Relaxed structures: Mo(110) on MoC(10−11) (tungsten carbide structure)

The metal film is strained to fit the substrate, and the learned potential PET-MAD placed it. DFT then relaxed the substrate's upper half and the film's two nearest planes, with the rest of the film rigid.

The substrate's slab alone (20 C and 20 Mo atoms), relaxed in r2SCAN+rVV10:
40
Lattice="-5.0894 2.7121 0 -6.0042 -5.4242 0 0 0 27.4692" pbc="T T F"
C -10.09 -2.326 5.5
C -6.044 -2.326 5.5
C -7.088 0.386 5.5
C -3.042 0.386 5.5
Mo -6.878 -4.204 5.747
Mo -7.922 -1.492 5.747
Mo -3.876 -1.492 5.747
Mo -4.92 1.22 5.747
C -7.872 -3.029 7.317
C -3.826 -3.029 7.317
C -4.869 -0.317 7.317
C -0.824 -0.317 7.317
Mo -9.916 -2.259 7.6
Mo -5.87 -2.259 7.6
Mo -6.914 0.453 7.6
Mo -2.868 0.453 7.6
C -5.811 -3.793 9.179
C -6.855 -1.081 9.179
C -2.809 -1.081 9.179
C -3.852 1.631 9.179
Mo -7.814 -3.007 9.493
Mo -3.769 -3.007 9.493
Mo -4.812 -0.295 9.493
Mo -0.766 -0.295 9.493
C -8.806 -1.832 11.086
C -4.76 -1.832 11.086
C -5.804 0.88 11.086
C -1.758 0.88 11.086
Mo -5.746 -3.769 11.363
Mo -6.79 -1.056 11.363
Mo -2.744 -1.056 11.363
Mo -3.788 1.656 11.363
C -10.783 -2.592 12.938
C -6.737 -2.592 12.938
C -7.781 0.12 12.938
C -3.735 0.12 12.938
Mo -7.688 -4.516 13.158
Mo -8.731 -1.804 13.158
Mo -4.686 -1.804 13.158
Mo -5.729 0.908 13.158

The strained film alone (24 Mo atoms), relaxed in r2SCAN+rVV10:
24
Lattice="-5.0894 2.7121 0 -6.0042 -5.4242 0 0 0 27.4692" pbc="T T F"
Mo -6.498 -2.363 15.538
Mo -9.043 -1.007 15.538
Mo -3.649 -1.007 15.538
Mo -6.194 0.349 15.538
Mo -0.799 0.349 15.538
Mo -3.344 1.705 15.538
Mo -5.379 -4.398 17.596
Mo -7.924 -3.042 17.596
Mo -5.074 -1.686 17.596
Mo -7.619 -0.33 17.596
Mo -2.224 -0.33 17.596
Mo -4.769 1.026 17.596
Mo -6.498 -2.364 19.788
Mo -9.043 -1.008 19.788
Mo -3.648 -1.008 19.788
Mo -6.193 0.348 19.788
Mo -0.799 0.348 19.788
Mo -3.343 1.704 19.788
Mo -5.378 -4.398 22.01
Mo -7.923 -3.042 22.01
Mo -5.073 -1.686 22.01
Mo -7.618 -0.33 22.01
Mo -2.223 -0.33 22.01
Mo -4.768 1.026 22.01
